Relaxed structures: Fm-3m Pt(100) on Fm-3m CaF2(111)

5 cells of Pt(100) on 3 of CaF2(111), with [001] along [10-1]; the film is strained by +1.3% and −2.5% in the plane and +1.2% along its normal. The learned potential PET-MAD placed the film on the substrate, for up to three pairs of terminations. DFT then relaxed up to 6 Å on each side of the interface, with the rest of the substrate held and the rest of the film rigid, and the same atoms of each slab alone.

The interface (Ca18F36Pt30), relaxed in r2SCAN+rVV10:
84
Lattice="3.8374 0 0 -1.9187 9.9698 0 0 0 43.2" pbc="T T F"
F 0.004 0.002 6.877
F 1.923 3.325 6.877
F 0.004 6.649 6.877
Ca 1.921 1.106 7.686
Ca 0.002 4.429 7.686
Ca 1.921 7.752 7.686
F 0.004 2.216 8.476
F 1.923 5.539 8.476
F 0.004 8.862 8.476
F 1.919 1.107 10.018
F 0 4.431 10.018
F 1.919 7.754 10.018
Ca -0.004 2.215 10.802
Ca 1.915 5.538 10.802
Ca -0.004 8.861 10.802
F 1.919 3.322 11.591
F 0 6.645 11.591
F -1.919 9.968 11.591
F 0 2.216 13.162
F 1.919 5.539 13.162
F 0 8.862 13.162
Ca 0 0 13.945
Ca 1.919 3.323 13.945
Ca 0 6.646 13.945
F 1.919 1.108 14.729
F 0 4.431 14.729
F 1.919 7.754 14.729
F 0 0 16.295
F 1.919 3.323 16.295
F 0 6.646 16.295
Ca 1.919 1.108 17.078
Ca 0 4.431 17.078
Ca 1.919 7.754 17.078
F 0 2.216 17.862
F 1.919 5.539 17.862
F 0 8.862 17.862
F 1.917 1.104 19.428
F -0.003 4.431 19.419
F 1.916 7.761 19.431
Ca -0.002 2.22 20.21
Ca 1.913 5.535 20.198
Ca -0.004 8.866 20.213
F 3.835 0.007 21.011
F 1.917 3.33 20.982
F -0.007 6.637 20.981
F -0.002 2.268 22.533
F 1.906 5.538 22.536
F -0.006 8.821 22.546
Ca -0.001 0.019 23.341
Ca 1.914 3.314 23.33
Ca -0.013 6.642 23.303
F 1.921 1.104 23.948
F -0.018 4.476 24.102
F 1.908 7.717 24.105
Pt -0.322 5.144 26.445
Pt 1.581 7.18 26.419
Pt 3.56 1.188 26.585
Pt 1.641 3.145 26.604
Pt -0.285 9.195 26.562
Pt 1.643 5.205 28.425
Pt -0.271 7.141 28.409
Pt 1.635 1.171 28.525
Pt -0.282 3.197 28.507
Pt 1.64 9.129 28.48
Pt 1.64 3.193 30.44
Pt -0.271 5.185 30.425
Pt 1.652 7.153 30.422
Pt -0.275 9.13 30.431
Pt 3.556 1.174 30.458
Pt 1.645 1.177 32.41
Pt -0.274 3.171 32.41
Pt 1.645 5.165 32.41
Pt -0.274 7.159 32.41
Pt 1.645 9.153 32.41
Pt 3.565 1.175 34.391
Pt 1.646 3.169 34.391
Pt -0.273 5.163 34.391
Pt 1.646 7.157 34.391
Pt -0.273 9.151 34.391
Pt 1.646 1.175 36.324
Pt -0.272 3.168 36.324
Pt 1.646 5.162 36.324
Pt -0.273 7.156 36.324
Pt 1.646 9.15 36.324

The strained slab of Fm-3m Pt(100) alone (Pt30), relaxed in r2SCAN+rVV10:
30
Lattice="3.8374 0 0 -1.9187 9.9698 0 0 0 23.04" pbc="T T F"
Pt 3.552 1.17 6.633
Pt 1.634 3.164 6.633
Pt -0.285 5.158 6.633
Pt 1.634 7.152 6.633
Pt -0.285 9.146 6.633
Pt 1.633 1.17 8.566
Pt -0.285 3.164 8.566
Pt 1.634 5.158 8.566
Pt -0.285 7.152 8.566
Pt 1.633 9.146 8.566
Pt 3.552 1.17 10.53
Pt 1.633 3.163 10.53
Pt -0.285 5.157 10.53
Pt 1.633 7.152 10.53
Pt -0.285 9.146 10.53
Pt 1.633 1.169 12.507
Pt -0.286 3.163 12.507
Pt 1.633 5.157 12.507
Pt -0.286 7.151 12.507
Pt 1.633 9.145 12.507
Pt 3.553 1.167 14.489
Pt 1.634 3.161 14.489
Pt -0.284 5.155 14.489
Pt 1.634 7.149 14.489
Pt -0.285 9.143 14.489
Pt 1.634 1.167 16.421
Pt -0.284 3.16 16.421
Pt 1.634 5.154 16.421
Pt -0.284 7.148 16.421
Pt 1.634 9.142 16.421
